Relaxed surfaces of MnNi3 (Pm-3m)

Miller indices refer to the conventional cell with roughly a = 3.6 Å. A slab's termination, or an adsorbate's site, needn't be the most stable one. Unless it was free, the lattice is the bulk crystal's, which may come from another functional.

A (111) slab (5 Mn and 15 Ni atoms, net moment 28.9 μB), relaxed in r2SCAN:
20
Lattice="5.0184 0 0 2.5092 4.3461 0 0 0 22.475" pbc="T T F"
Mn 0 0 7.068
Ni 2.509 0.009 7.203
Ni 1.263 2.168 7.203
Ni 3.756 2.168 7.203
Ni 1.244 0.718 9.184
Ni 3.775 0.718 9.184
Ni 2.509 2.91 9.184
Mn 5.018 2.897 9.204
Mn 2.509 1.449 11.238
Ni 5.018 1.449 11.238
Ni 3.764 3.622 11.238
Ni 6.273 3.622 11.238
Mn 0 0 13.271
Ni 3.775 2.179 13.292
Ni 6.262 2.179 13.292
Ni 5.018 4.334 13.292
Ni 1.263 0.729 15.272
Ni 3.756 0.729 15.272
Ni 2.509 2.888 15.272
Mn 5.018 2.897 15.407

A (100) slab (3 Mn and 9 Ni atoms, net moment 17.4 μB), relaxed in r2SCAN with the first 4 atoms held:
12
Lattice="3.5486 0 0 0 3.5486 0 0 0 23.1514" pbc="T T F"
Mn 0 0 10.689
Ni 1.774 1.774 10.689
Ni 1.774 0 12.463
Ni 0 1.774 12.463
Mn 0 0 7.079
Ni 1.774 1.774 7.269
Ni 1.774 0 8.909
Ni 0 1.774 8.909
Mn 0 0 14.231
Ni 1.774 1.774 14.268
Ni 1.774 0 15.968
Ni 0 1.774 15.968

A (221) slab (9 Mn and 27 Ni atoms, net moment 52.5 μB), relaxed in r2SCAN with the first 16 atoms held:
36
Lattice="5.0184 0 0 2.5092 7.5276 0 0 0 24.3342" pbc="T T F"
Mn 2.509 5.855 10.097
Ni 5.018 5.855 10.097
Ni 1.255 3.764 10.689
Ni 3.764 3.764 10.689
Ni 2.509 1.673 11.28
Mn 5.018 1.673 11.28
Ni 3.764 7.109 11.871
Ni 6.273 7.109 11.871
Ni 2.509 5.018 12.463
Mn 5.018 5.018 12.463
Ni 1.255 2.927 13.054
Ni 3.764 2.927 13.054
Mn 2.509 0.836 13.646
Ni 5.018 0.836 13.646
Ni 3.764 6.273 14.237
Ni 6.273 6.273 14.237
Ni 1.234 1.237 7.265
Ni 3.785 1.237 7.265
Mn 5.018 6.668 7.678
Ni 2.509 6.717 7.79
Ni 3.773 4.612 8.357
Ni 6.264 4.612 8.357
Mn 2.509 2.539 8.918
Ni 5.018 2.544 8.89
Ni 1.267 0.422 9.51
Ni 3.752 0.422 9.51
Mn 2.509 4.176 14.792
Ni 5.018 4.16 14.826
Ni 1.26 2.063 15.429
Ni 3.759 2.063 15.429
Ni 5.018 7.507 15.979
Mn 5.018 0.026 16.086
Ni 3.785 5.409 16.535
Ni 6.252 5.409 16.535
Ni 2.509 3.364 17.045
Mn 5.018 3.284 17.185

A (110) slab (5 Mn and 15 Ni atoms, net moment 29 μB), relaxed in r2SCAN with the first 8 atoms held:
20
Lattice="3.5486 0 0 0 5.0184 0 0 0 25.5714" pbc="T T F"
Ni 1.774 1.255 10.904
Ni 1.774 3.764 10.904
Mn 0 0 12.158
Ni 0 2.509 12.158
Ni 1.774 1.255 13.413
Ni 1.774 3.764 13.413
Ni 0 0 14.668
Mn 0 2.509 14.668
Mn 0 0 7.124
Ni 0 2.509 7.275
Ni 1.774 1.254 8.368
Ni 1.774 3.765 8.368
Ni 0 0 9.639
Mn 0 2.509 9.673
Ni 1.774 1.255 15.922
Ni 1.774 3.764 15.922
Mn 0 0 17.182
Ni 0 2.509 17.216
Ni 1.774 1.271 18.334
Ni 1.774 3.747 18.334
